Relaxed structures from a DFT study of P on In's site near the interface of HfO2 on In-terminated InP(001)

They can include metastable forms and reference structures, such as a clean host or a free molecule. Learned potentials proposed many of the starting structures, and made any amorphous part.

A periodic cell (H2Hf40In47O91P41), relaxed in r2SCAN:
221
Lattice="11.8136 0 0 0 11.8136 0 -0.8021 0.7051 27.9106" pbc="T T T"
O 1.325 1.604 0.214
In 9.14 5.593 0.162
In 11.662 8.834 0.242
In 5.271 9.253 0.23
H 9.616 10.469 0.275
In 8.771 0.168 0.604
In 11.543 3.122 0.74
In 2.725 0.123 1.138
P 7.153 4.505 1.504
P 10.03 7.489 1.645
P 3.999 7.554 1.634
P 1.32 4.849 1.663
P 6.927 10.549 1.739
P 4.302 1.92 1.84
P 1.031 10.363 2.002
P 10.015 1.71 2.146
In 5.624 6.064 3.001
In 8.458 9.014 3.103
In 2.64 3.344 3.233
In 11.544 6.089 3.22
In 5.601 0.213 3.316
In 8.418 3.214 3.366
In 2.642 8.918 3.355
In 11.496 0.163 3.488
P 7.019 7.528 4.618
P 1.244 1.747 4.741
P 4.185 4.715 4.707
P 10.003 4.673 4.737
P 9.926 10.427 4.728
P 4.081 10.535 4.749
P 7.033 1.669 4.838
P 1.131 7.511 4.823
In 2.647 0.233 6.25
In 5.533 3.179 6.248
In 11.501 3.187 6.213
In 8.477 6.103 6.188
In 5.584 9.025 6.172
In 11.468 9.05 6.229
In 8.549 11.965 6.242
In 2.659 6.068 6.27
P 10.055 1.652 7.679
P 7.021 4.637 7.726
P 4.094 7.602 7.718
P 9.975 7.556 7.654
P 7.048 10.495 7.694
P 1.127 10.57 7.676
P 4.078 1.723 7.756
P 1.157 4.619 7.775
In 8.528 3.105 9.129
In 8.505 8.975 9.145
In -0.261 0.252 9.23
In 5.505 6.085 9.222
In 11.433 6.139 9.182
In 2.613 9.117 9.169
In 5.579 12.013 9.155
In 2.571 3.107 9.328
P 7.121 1.593 10.635
P 10.032 4.564 10.595
P 10.097 10.406 10.591
P 4.072 10.596 10.628
P 7.066 7.533 10.657
P 0.954 7.813 10.702
P 3.922 4.757 10.753
P 1.201 1.568 10.876
P -0.007 9.555 11.749
In 5.548 3.163 11.958
In 5.551 9.076 12.006
In 8.551 5.995 12.052
In -0.348 3.167 12.192
In 8.658 11.898 12.155
In 2.382 6.303 12.355
In 2.611 11.754 12.469
P 7.012 4.554 13.48
P 10.138 1.51 13.598
P 4.223 1.731 13.553
P 4.02 7.836 13.594
P 7.037 10.488 13.563
P 0.871 4.796 13.775
P -0.301 8.712 13.815
P 9.847 7.242 13.891
In 5.474 6.114 14.737
In 2.842 9.897 14.704
O 10.91 9.87 14.745
In 8.386 2.837 14.786
In 2.662 3.291 14.751
In 0.589 1.028 15.043
In 8.154 8.76 15.007
In 5.776 12.185 15.034
O 3.9 5.042 15.578
In 11.021 5.913 15.794
O 7.259 1.493 15.942
O 9.498 4.258 15.902
O 6.966 7.157 15.888
H 1.778 9.574 16.039
O 4.493 10.692 15.971
O -0.333 7.909 16.683
O -0.225 11.847 16.699
O 2.484 3.1 16.87
Hf 10.879 9.888 16.885
O 8.791 9.158 16.963
O 0.933 5.601 17.144
Hf 3.113 5.116 17.414
O 5.074 1.153 17.605
O 6.978 3.613 17.712
Hf 8.904 4.066 17.786
O 2.945 7.175 17.773
O 6.837 11.213 17.775
O 9.104 2.036 17.934
O -0.048 2.786 17.927
O 10.248 5.748 17.929
Hf 7.09 7.34 17.87
Hf 4.841 10.853 17.899
Hf 7.101 1.501 18.136
Hf 0.943 7.503 18.237
O 5.786 8.787 18.207
Hf 3.408 2.015 18.254
O 0.6 9.528 18.288
O 9.849 11.066 18.255
Hf 10.901 1.056 18.392
O 4.378 3.864 18.358
O 5.409 6.286 18.367
O 2.926 11.78 18.394
Hf 0.065 4.507 18.796
Hf 8.184 10.156 18.947
O 7.805 5.594 18.954
O 2.016 4.938 19.233
O 8.498 7.992 19.253
Hf 4.189 7.676 19.401
Hf 5.964 4.532 19.462
O 3.98 9.775 19.504
O 9.917 4.142 19.6
O 0.459 11.886 19.601
Hf 1.874 10.433 19.656
O 6.282 2.564 19.844
O -0.248 6.859 19.903
O 2.127 8.17 19.942
O 7.755 12.264 19.88
Hf 9.502 6.323 19.986
O 3.074 2.483 20.159
O 10.401 1.479 20.504
O 4.135 5.599 20.524
O 6.819 9.807 20.56
O 9.522 10.106 20.569
O 5.004 12.11 20.654
O 0.314 4.011 20.773
Hf 2.32 4.308 21.17
Hf 10.967 11.458 21.248
O 4.848 7.995 21.343
O 0.545 9.881 21.329
Hf 6.779 1.379 21.388
Hf 4.997 10.216 21.396
Hf 10.238 3.279 21.469
O 6.483 4.978 21.489
O 2.832 11.081 21.47
O 9.296 5.213 21.709
Hf 0.965 7.78 21.718
Hf 3.388 1.252 21.76
O 8.241 2.726 22.043
Hf 8.213 9.881 22.069
O 1.987 2.675 22.324
Hf 5.011 6.135 22.325
O 1.805 5.968 22.369
O 5.016 2.093 22.523
O 8.213 7.956 22.452
O 6.712 11.374 22.571
O 0.442 12.259 22.604
O 9.664 11.213 22.807
O -0.486 7.71 22.946
O 2.283 8.736 22.981
O 3.92 4.53 23.077
O -0.61 3.387 23.243
Hf 7.861 4.604 23.155
Hf 1.637 10.675 23.249
O 4.617 10.169 23.387
O 2.745 0.74 23.744
O 6.527 6.067 23.844
Hf 0.762 2.06 23.904
O 4.032 6.801 24.123
O 8.049 9.831 24.213
O 6.558 3.274 24.332
O 9.093 5.938 24.289
O -0.058 10.017 24.28
Hf 4.615 2.995 24.396
Hf 2.221 5.665 24.413
Hf 8.052 7.738 24.451
O 8.964 3.43 24.584
Hf 6.25 10.855 24.587
O 10.833 0.907 24.728
O 2.176 3.587 24.684
O 0.181 5.899 24.811
O 6.007 8.479 24.756
Hf 3.731 8.802 24.778
Hf 9.878 10.793 24.784
O 5.237 0.891 24.92
Hf -0.112 8.043 24.913
O 2.454 10.363 25.112
Hf 10.426 4.664 25.177
O 1.967 7.599 25.295
O 7.957 12.007 25.256
O 9.792 8.569 25.374
Hf 7.814 2.128 25.594
Hf 5.503 6.551 25.706
Hf 3.41 12.082 25.764
O 1.431 1.214 25.895
O -0.081 3.223 25.862
O 4.972 4.623 25.955
O 4.831 10.424 26.079
O 3.721 2.375 26.377
O 7.36 6.875 26.368
Hf -0.619 1.186 26.625
O 4.194 7.783 26.645
Hf 1.85 3.258 26.672
O 2.228 5.219 26.688
O 10.672 11.059 26.729
O 9.395 1.991 26.952
O 9.8 5.043 27.126
O 0.19 8.209 27.069
O 6.741 2.252 27.291
In 1.985 7.161 27.514
O 3.131 11.581 27.734
In 5.127 3.474 27.802

A periodic cell (H2Hf40In47O91P41, charge +2), relaxed in HSE06:
221
Lattice="11.8136 0 0 0 11.8136 0 -0.8021 0.7051 27.9106" pbc="T T T"
H 9.406 10.519 0.025
O 1.322 1.653 0.183
In 9.089 5.647 0.229
In 11.691 8.862 0.235
In 5.273 9.353 0.28
In 8.682 0.175 0.614
In 11.531 3.126 0.814
In 2.705 0.17 1.141
P 7.123 4.508 1.533
P 4 7.593 1.623
P 1.304 4.858 1.702
P 10.032 7.547 1.661
P 6.905 10.579 1.835
P 4.29 1.94 1.868
P 1.013 10.405 2.007
P 9.975 1.684 2.145
In 5.59 6.078 3.012
In 11.519 6.111 3.233
In 8.443 9.018 3.152
In 2.618 3.354 3.265
In 2.618 8.943 3.341
In 5.552 0.245 3.372
In 8.399 3.207 3.374
In 11.45 0.161 3.513
P 6.979 7.534 4.644
P 4.154 4.739 4.736
P 9.966 4.686 4.742
P 1.198 1.749 4.759
P 1.098 7.554 4.82
P 9.877 10.449 4.782
P 4.038 10.54 4.777
P 6.996 1.699 4.869
In 11.449 3.19 6.208
In 8.43 6.096 6.195
In 5.541 9.029 6.191
In 11.424 9.055 6.244
In 2.593 0.234 6.259
In 8.463 0.16 6.279
In 5.499 3.198 6.272
In 2.623 6.122 6.258
P 9.976 1.673 7.688
P 1.108 4.665 7.733
P 9.908 7.568 7.666
P 1.086 10.566 7.702
P 4.036 1.72 7.766
P 6.968 4.658 7.768
P 4.055 7.619 7.763
P 6.955 10.507 7.756
In 11.372 6.133 9.147
In 11.46 0.241 9.186
In 8.456 3.108 9.151
In 2.546 3.187 9.24
In 8.424 8.963 9.158
In 2.568 9.128 9.198
In 5.447 11.991 9.228
In 5.457 6.101 9.265
P 9.962 4.6 10.595
P 10.054 10.374 10.596
P 7.047 1.563 10.656
P 1.093 1.697 10.716
P 6.96 7.59 10.728
P 0.927 7.764 10.686
P 3.896 4.724 10.796
P 3.89 10.628 10.798
P -0.041 9.497 11.719
In 5.475 3.079 12.015
In 8.494 6.031 12.04
In 11.424 3.202 12.135
In 5.485 9.17 12.111
In 8.588 11.873 12.126
In 2.32 6.253 12.349
In 2.344 12.032 12.409
P 7.071 4.433 13.44
P 10.129 1.495 13.511
P 4.074 7.683 13.631
P 6.993 10.528 13.648
P 4.13 1.65 13.678
P -0.293 8.619 13.738
P 0.842 4.737 13.795
P 9.807 7.245 13.911
In 0.286 11.898 14.482
In 5.629 6.009 14.689
O 11.02 9.868 14.669
In 8.415 2.751 14.82
In 2.778 3.456 14.763
In 8.139 8.779 15.027
In 5.695 12.113 15.221
O 3.982 5.078 15.569
In 3.247 8.876 15.677
In 11.043 5.897 15.766
H 1.722 9.659 15.822
O 7.262 1.448 15.945
O 9.495 4.228 15.857
O 6.956 7.182 15.903
O 4.558 10.457 16.226
O -0.213 11.795 16.526
O -0.291 7.9 16.645
O 2.544 3.154 16.836
O 8.865 9.227 16.92
Hf 10.909 9.854 16.896
O 1.013 5.622 17.088
Hf 3.205 5.159 17.422
O 5.109 1.133 17.548
O 3.005 7.395 17.518
O 7.022 3.591 17.717
Hf 8.945 4.06 17.75
O 10.302 5.724 17.843
O 6.895 11.205 17.823
O 9.162 2.028 17.885
O 0.037 2.789 17.917
Hf 7.048 7.31 17.89
Hf 7.158 1.495 18.144
Hf 4.917 10.872 18.13
Hf 3.44 2.019 18.218
Hf 0.967 7.48 18.212
Hf 10.982 1.054 18.304
O 5.336 6.24 18.321
O 5.772 8.742 18.302
O 0.662 9.506 18.258
O 9.955 11.048 18.283
O 4.405 3.853 18.353
O 2.982 11.791 18.443
Hf 0.127 4.526 18.747
O 7.808 5.595 18.923
Hf 8.259 10.15 18.969
O 2.066 5.155 19.204
O 8.506 7.983 19.193
O 9.972 4.186 19.547
Hf 5.997 4.512 19.47
Hf 4.193 7.651 19.468
O 0.499 11.882 19.543
O 3.967 9.742 19.582
Hf 1.89 10.434 19.664
O 6.295 2.549 19.828
O -0.261 6.869 19.856
O 2.16 8.083 19.899
O 7.818 12.288 19.887
Hf 9.531 6.313 19.959
O 3.088 2.504 20.109
O 10.454 1.479 20.41
O 4.185 5.613 20.526
O 6.854 9.825 20.552
O 9.548 10.072 20.581
O 5.044 12.065 20.555
O 0.39 4.018 20.687
Hf 2.363 4.335 21.154
Hf 10.98 11.469 21.204
O 4.901 7.992 21.342
O 0.577 9.882 21.28
Hf 6.809 1.383 21.388
Hf 10.266 3.263 21.405
Hf 5.032 10.215 21.435
O 6.521 4.975 21.474
O 2.866 11.096 21.475
Hf 3.395 1.268 21.727
O 9.332 5.225 21.669
Hf 0.993 7.786 21.723
O 8.288 2.731 22.002
Hf 8.225 9.895 22.089
O 2.035 2.694 22.29
O 1.823 5.964 22.359
Hf 5.056 6.118 22.353
O 5.038 2.055 22.487
O 8.202 7.982 22.485
O 6.702 11.379 22.558
O 0.456 12.252 22.556
O 9.69 11.212 22.783
O 2.311 8.752 22.946
O 3.974 4.51 23.038
O -0.439 7.725 22.95
O -0.578 3.306 23.113
Hf 7.92 4.619 23.146
Hf 1.651 10.686 23.24
O 4.655 10.162 23.413
O 2.732 0.747 23.718
O 6.553 6.048 23.847
Hf 0.773 2.066 23.862
O 4.036 6.785 24.122
O 8.035 9.865 24.231
O 6.607 3.255 24.293
O 9.108 5.97 24.299
O -0.045 10.039 24.279
Hf 4.658 3.002 24.389
Hf 2.197 5.69 24.423
Hf 8.052 7.764 24.48
O 9.018 3.486 24.578
Hf 6.247 10.907 24.608
O 10.851 0.909 24.713
O 2.18 3.615 24.65
O 0.159 5.925 24.848
O 6.004 8.445 24.777
Hf 3.754 8.796 24.794
Hf 9.889 10.826 24.778
O 5.205 0.905 24.905
Hf -0.107 8.076 24.924
O 2.481 10.372 25.093
O 7.964 12.077 25.194
Hf 10.392 4.743 25.309
O 1.965 7.625 25.27
O 9.798 8.607 25.367
Hf 7.872 2.175 25.603
Hf 5.511 6.539 25.714
O -0.08 3.248 25.79
Hf 3.389 12.1 25.762
O 1.433 1.242 25.882
O 5.01 4.593 25.942
O 4.847 10.443 26.11
O 3.715 2.399 26.368
O 7.365 6.868 26.389
Hf -0.616 1.229 26.606
Hf 1.844 3.282 26.629
O 4.176 7.744 26.632
O 2.224 5.249 26.665
O 10.649 11.099 26.742
O 9.432 2.077 26.944
O 0.215 8.236 27.074
O 9.778 5.091 27.22
O 6.738 2.26 27.275
In 2.014 7.188 27.501
O 3.11 11.626 27.738
In 5.126 3.47 27.804

A periodic cell (H2Hf40In47O91P41, charge +1, net moment 1 μB), relaxed in HSE06:
221
Lattice="11.8136 0 0 0 11.8136 0 -0.8021 0.7051 27.9106" pbc="T T T"
O 1.33 1.625 0.211
In 9.118 5.619 0.197
In 11.7 8.844 0.248
H 9.511 10.489 0.167
In 5.279 9.336 0.277
In 8.738 0.178 0.619
In 11.553 3.138 0.785
In 2.721 0.154 1.154
P 7.153 4.5 1.532
P 4.022 7.575 1.624
P 1.333 4.853 1.694
P 10.049 7.513 1.656
P 6.934 10.571 1.806
P 4.311 1.925 1.872
P 1.041 10.38 2.019
P 10.017 1.7 2.147
In 5.625 6.073 3.004
In 8.472 9.012 3.126
In 11.548 6.098 3.229
In 2.645 3.348 3.257
In 2.655 8.923 3.347
In 5.594 0.23 3.358
In 8.43 3.208 3.372
In 11.49 0.163 3.5
P 7.019 7.529 4.628
P 4.189 4.728 4.72
P 10.007 4.674 4.742
P 1.236 1.746 4.753
P 1.14 7.525 4.819
P 9.922 10.438 4.752
P 4.078 10.532 4.766
P 7.039 1.683 4.858
In 2.638 0.23 6.246
In 11.495 3.187 6.213
In 8.474 6.097 6.18
In 5.586 9.025 6.176
In 11.474 9.053 6.22
In 8.536 0.158 6.257
In 5.54 3.192 6.252
In 2.659 6.085 6.265
P 9.973 7.557 7.637
P 4.075 1.725 7.741
P 10.041 1.662 7.691
P 7.023 4.644 7.738
P 4.097 7.605 7.729
P 7.033 10.5 7.712
P 1.127 10.566 7.679
P 1.153 4.632 7.763
In 8.521 3.115 9.139
In 8.504 8.966 9.122
In 11.542 0.247 9.204
In 5.507 6.088 9.223
In 11.418 6.136 9.154
In 2.618 9.124 9.163
In 5.538 12.007 9.156
In 2.575 3.12 9.285
P 7.088 1.594 10.627
P 10.029 4.584 10.601
P 10.102 10.39 10.577
P 3.922 4.744 10.746
P 7.068 7.543 10.652
P 0.956 7.799 10.677
P 4.02 10.617 10.666
P 1.196 1.583 10.822
P -0.004 9.532 11.725
In 5.515 3.139 11.967
In 5.554 9.101 11.969
In -0.304 3.184 12.14
In 8.555 6.018 12.054
In 8.616 11.878 12.09
In 2.362 6.276 12.317
In 2.514 11.803 12.497
P 10.066 1.57 13.489
P 7.013 4.542 13.454
P 4.052 7.792 13.524
P 4.173 1.707 13.59
P 7.027 10.493 13.551
P 0.88 4.763 13.782
P -0.267 8.691 13.771
P 9.853 7.27 13.912
In 0.237 12.105 14.6
In 2.796 3.44 14.746
In 5.521 6.126 14.721
O 11.018 9.923 14.69
In 8.357 2.845 14.809
In 2.981 9.775 14.756
In 8.136 8.775 15.01
In 5.774 12.175 15.043
O 3.945 5.091 15.588
In 11.015 5.912 15.806
O 7.243 1.494 15.931
O 9.48 4.253 15.887
O 6.961 7.183 15.89
H 1.778 9.59 15.988
O 4.533 10.671 15.989
O -0.274 11.825 16.603
O -0.322 7.909 16.661
O 2.515 3.09 16.804
O 8.822 9.205 16.923
Hf 10.869 9.866 16.913
O 0.943 5.604 17.138
Hf 3.111 5.117 17.433
O 5.077 1.146 17.621
O 6.987 3.603 17.725
Hf 8.91 4.059 17.783
O 2.952 7.168 17.775
O 6.845 11.213 17.791
O 9.113 2.027 17.916
O -0.02 2.787 17.949
O 10.25 5.732 17.895
Hf 7.072 7.337 17.882
Hf 4.853 10.851 17.933
Hf 7.102 1.5 18.153
Hf 3.399 2.009 18.237
Hf 0.95 7.504 18.23
O 5.774 8.783 18.215
O 0.613 9.523 18.274
O 9.89 11.048 18.291
Hf 10.923 1.059 18.356
O 4.375 3.857 18.354
O 5.41 6.284 18.389
O 2.941 11.771 18.389
Hf 0.072 4.514 18.8
O 7.809 5.594 18.943
Hf 8.192 10.174 18.981
O 2.028 4.923 19.223
O 8.498 7.996 19.222
Hf 4.185 7.673 19.422
Hf 5.963 4.525 19.473
O 3.98 9.771 19.52
O 9.922 4.159 19.588
O 0.463 11.879 19.573
Hf 1.877 10.434 19.665
O 6.288 2.56 19.85
O -0.252 6.842 19.867
O 2.123 8.165 19.933
O 7.756 12.266 19.885
Hf 9.502 6.313 19.977
O 3.07 2.464 20.144
O 10.413 1.479 20.468
O 4.134 5.596 20.53
O 6.825 9.807 20.573
O 9.511 10.1 20.589
O 5.012 12.101 20.667
O 0.318 4.023 20.765
Hf 2.319 4.3 21.172
Hf 10.963 11.461 21.232
O 4.85 7.99 21.346
O 0.55 9.886 21.315
Hf 6.772 1.381 21.406
Hf 5.002 10.211 21.416
Hf 10.237 3.271 21.458
O 6.483 4.982 21.487
O 2.836 11.082 21.473
O 9.298 5.218 21.697
Hf 0.985 7.788 21.732
Hf 3.39 1.252 21.762
O 8.247 2.731 22.04
Hf 8.21 9.888 22.101
O 1.997 2.674 22.317
Hf 5.011 6.126 22.337
O 1.813 5.966 22.365
O 5.018 2.09 22.527
O 8.198 7.971 22.488
O 6.711 11.375 22.582
O 0.435 12.254 22.59
O 9.679 11.195 22.813
O -0.459 7.721 22.955
O 2.292 8.748 22.97
O 3.93 4.524 23.086
O -0.614 3.345 23.205
Hf 7.872 4.611 23.16
Hf 1.628 10.679 23.252
O 4.637 10.158 23.404
O 2.723 0.732 23.739
Hf 0.754 2.058 23.894
O 6.524 6.059 23.85
O 4.028 6.795 24.126
O 8.036 9.845 24.243
O 6.573 3.265 24.335
O 9.086 5.947 24.305
O -0.056 10.023 24.298
Hf 4.63 3.001 24.41
Hf 2.205 5.673 24.417
Hf 8.046 7.748 24.48
O 8.975 3.458 24.593
Hf 6.24 10.875 24.61
O 10.836 0.899 24.739
O 2.163 3.595 24.675
O 0.162 5.905 24.831
O 5.999 8.463 24.787
Hf 3.736 8.797 24.792
Hf 9.881 10.803 24.798
O 5.204 0.891 24.923
Hf -0.114 8.051 24.925
O 2.463 10.365 25.107
Hf 10.404 4.695 25.243
O 7.948 12.039 25.24
O 1.958 7.605 25.275
O 9.792 8.58 25.38
Hf 7.839 2.148 25.611
Hf 5.499 6.54 25.711
O -0.09 3.229 25.846
Hf 3.388 12.086 25.77
O 1.425 1.228 25.896
O 4.987 4.606 25.977
O 4.829 10.43 26.111
O 3.711 2.387 26.384
O 7.352 6.865 26.391
Hf -0.621 1.206 26.63
O 4.165 7.745 26.635
Hf 1.842 3.27 26.654
O 2.218 5.234 26.679
O 10.66 11.075 26.755
O 9.407 2.024 26.958
O 0.218 8.219 27.083
O 9.794 5.064 27.182
O 6.738 2.249 27.3
In 2.02 7.177 27.499
O 3.116 11.611 27.749
In 5.132 3.467 27.818

A periodic cell (H2Hf40In47O91P41, charge +1, net moment 1 μB), relaxed in HSE06:
221
Lattice="11.8136 0 0 0 11.8136 0 -0.8021 0.7051 27.9106" pbc="T T T"
O 1.341 1.635 0.224
In 9.148 5.606 0.176
In 11.722 8.855 0.27
In 5.3 9.356 0.282
H 9.765 10.535 0.521
In 8.844 0.231 0.643
In 11.609 3.189 0.773
In 2.747 0.179 1.154
P 7.183 4.518 1.528
P 10.078 7.5 1.647
P 4.062 7.594 1.622
P 1.391 4.893 1.689
P 6.995 10.601 1.751
P 4.342 1.943 1.871
P 1.086 10.399 2.021
P 10.083 1.784 2.171
In 5.687 6.112 2.987
In 8.524 9.041 3.079
In 2.698 3.384 3.247
In 11.595 6.121 3.219
In 5.661 0.252 3.317
In 2.724 8.964 3.334
In 8.472 3.268 3.373
In 11.545 0.201 3.476
P 7.092 7.563 4.614
P 1.291 1.782 4.74
P 10.059 4.715 4.75
P 4.252 4.766 4.697
P 9.981 10.461 4.709
P 7.098 1.704 4.829
P 1.192 7.571 4.784
P 4.17 10.555 4.756
In 8.605 0.177 6.207
In 2.718 0.267 6.198
In 5.614 3.232 6.208
In 11.544 3.211 6.199
In 2.725 6.148 6.209
In 8.549 6.154 6.186
In 5.68 9.05 6.173
In 11.523 9.081 6.185
P 1.198 10.594 7.623
P 10.085 1.668 7.667
P 4.16 1.755 7.69
P 1.192 4.729 7.69
P 7.097 4.672 7.71
P 4.17 7.626 7.705
P 10.052 7.61 7.656
P 7.177 10.497 7.704
In -0.21 0.244 9.144
In 5.679 0.231 9.052
In 8.588 3.143 9.117
In 2.666 3.253 9.125
In 2.677 9.155 9.101
In 5.611 6.134 9.197
In 11.494 6.189 9.171
In 8.651 9.015 9.207
P 4.191 10.61 10.527
P 7.151 1.608 10.597
P 1.195 1.793 10.595
P 10.064 4.624 10.582
P 4.027 4.744 10.682
P 7.142 7.569 10.662
P 1.086 7.836 10.695
P 10.317 10.413 10.707
In 5.51 3.071 11.948
In 2.676 12.073 11.931
P -0.203 9.097 12.045
In 5.629 9.121 11.992
In -0.232 3.273 12.116
In 8.543 5.966 12.093
In 8.63 11.88 12.085
In 2.471 6.213 12.239
P 1.197 10.44 13.215
P 10.048 1.683 13.43
P 6.971 4.47 13.438
P 4.155 7.711 13.487
P 4.109 1.631 13.572
P 7.068 10.491 13.564
P 0.95 4.811 13.75
P 9.837 7.171 13.876
In 11.303 11.74 14.639
In 2.811 3.452 14.734
In 8.309 2.848 14.845
In 5.605 6.088 14.791
In 8.345 8.854 15.031
In 2.96 9.315 14.991
In 5.734 12.091 15.04
O 10.159 10.092 15.16
O 3.956 5.084 15.588
In 10.959 5.96 15.85
O 7.179 1.467 15.903
O 9.457 4.242 15.903
O 7.014 7.145 15.899
O 4.418 10.609 15.959
H 1.918 9.084 16.317
O -0.235 11.776 16.697
O 2.488 3.082 16.774
O -0.445 7.89 16.772
O 0.907 5.606 17.132
Hf 10.696 9.819 17.053
O 8.559 9.017 17.159
Hf 3.086 5.108 17.431
O 5.011 1.13 17.585
O 6.948 3.589 17.702
Hf 8.875 4.047 17.799
O 2.939 7.136 17.804
O 6.758 11.213 17.779
O 9.062 2.009 17.905
O 10.221 5.706 17.927
Hf 7.133 7.384 17.884
Hf 4.779 10.832 17.917
O -0.055 2.767 17.969
Hf 7.047 1.494 18.147
Hf 3.348 2.003 18.228
O 4.341 3.845 18.348
Hf 0.926 7.5 18.264
O 5.753 8.786 18.252
O 0.606 9.507 18.305
O 9.721 11.089 18.292
Hf 10.882 1.039 18.363
O 5.412 6.293 18.381
O 2.895 11.766 18.405
Hf 0.033 4.5 18.807
O 7.798 5.578 18.93
Hf 8.063 10.173 19.033
O 1.997 4.888 19.212
Hf 4.193 7.658 19.416
O 8.454 7.954 19.401
Hf 5.935 4.54 19.456
O 3.941 9.768 19.524
O 9.888 4.117 19.607
O 0.398 11.848 19.587
Hf 1.836 10.417 19.678
O 6.252 2.562 19.843
O -0.271 6.83 19.893
O 7.673 12.253 19.879
Hf 9.47 6.297 20.013
O 2.106 8.15 19.956
O 3.031 2.45 20.143
O 10.371 1.464 20.495
O 4.117 5.577 20.524
O 6.766 9.802 20.636
O 9.456 10.136 20.602
O 4.974 12.094 20.698
O 0.286 4.019 20.779
Hf 2.289 4.29 21.166
O 0.518 9.876 21.339
Hf 10.929 11.455 21.258
Hf 6.727 1.383 21.411
O 4.815 7.978 21.357
Hf 4.938 10.198 21.433
Hf 10.208 3.258 21.474
O 6.466 4.98 21.485
O 2.803 11.076 21.492
O 9.275 5.191 21.727
Hf 0.966 7.78 21.742
Hf 3.355 1.247 21.767
O 8.214 2.717 22.053
Hf 8.186 9.884 22.133
O 1.965 2.675 22.325
Hf 4.992 6.117 22.335
O 1.8 5.958 22.366
O 4.981 2.095 22.532
O 8.189 7.967 22.517
O 6.711 11.399 22.621
O 0.415 12.255 22.608
O 9.663 11.18 22.848
O -0.474 7.709 22.975
O 2.279 8.748 22.98
O 3.908 4.525 23.101
O -0.641 3.36 23.245
Hf 7.84 4.593 23.171
Hf 1.604 10.672 23.269
O 4.619 10.156 23.421
O 2.709 0.736 23.752
Hf 0.737 2.052 23.91
O 6.502 6.049 23.855
O 4.016 6.793 24.128
O 6.543 3.253 24.342
O 9.065 5.926 24.317
O 8.025 9.832 24.271
O -0.071 10.008 24.318
Hf 4.6 2.994 24.413
Hf 2.2 5.667 24.413
Hf 8.037 7.734 24.496
O 8.941 3.43 24.611
Hf 6.234 10.866 24.624
O 2.149 3.587 24.681
O 10.825 0.893 24.759
O 0.159 5.892 24.831
O 5.985 8.457 24.799
Hf 3.72 8.791 24.797
Hf 9.869 10.784 24.825
O 5.206 0.889 24.94
Hf -0.125 8.034 24.942
O 2.449 10.362 25.12
Hf 10.406 4.662 25.199
O 1.947 7.596 25.276
O 7.932 12.001 25.314
O 9.781 8.563 25.405
Hf 7.797 2.125 25.618
Hf 5.485 6.534 25.712
Hf 3.383 12.081 25.774
O 1.417 1.219 25.911
O -0.101 3.213 25.868
O 4.974 4.603 25.987
O 4.815 10.421 26.117
O 3.703 2.382 26.387
O 7.338 6.854 26.4
Hf -0.624 1.196 26.646
O 4.146 7.731 26.64
Hf 1.842 3.27 26.657
O 2.215 5.229 26.685
O 10.663 11.064 26.765
O 9.379 1.977 26.972
O 0.232 8.224 27.099
O 9.818 5.055 27.163
O 6.748 2.263 27.327
In 2.033 7.179 27.5
In 5.139 3.475 27.819
O 3.133 11.625 27.759
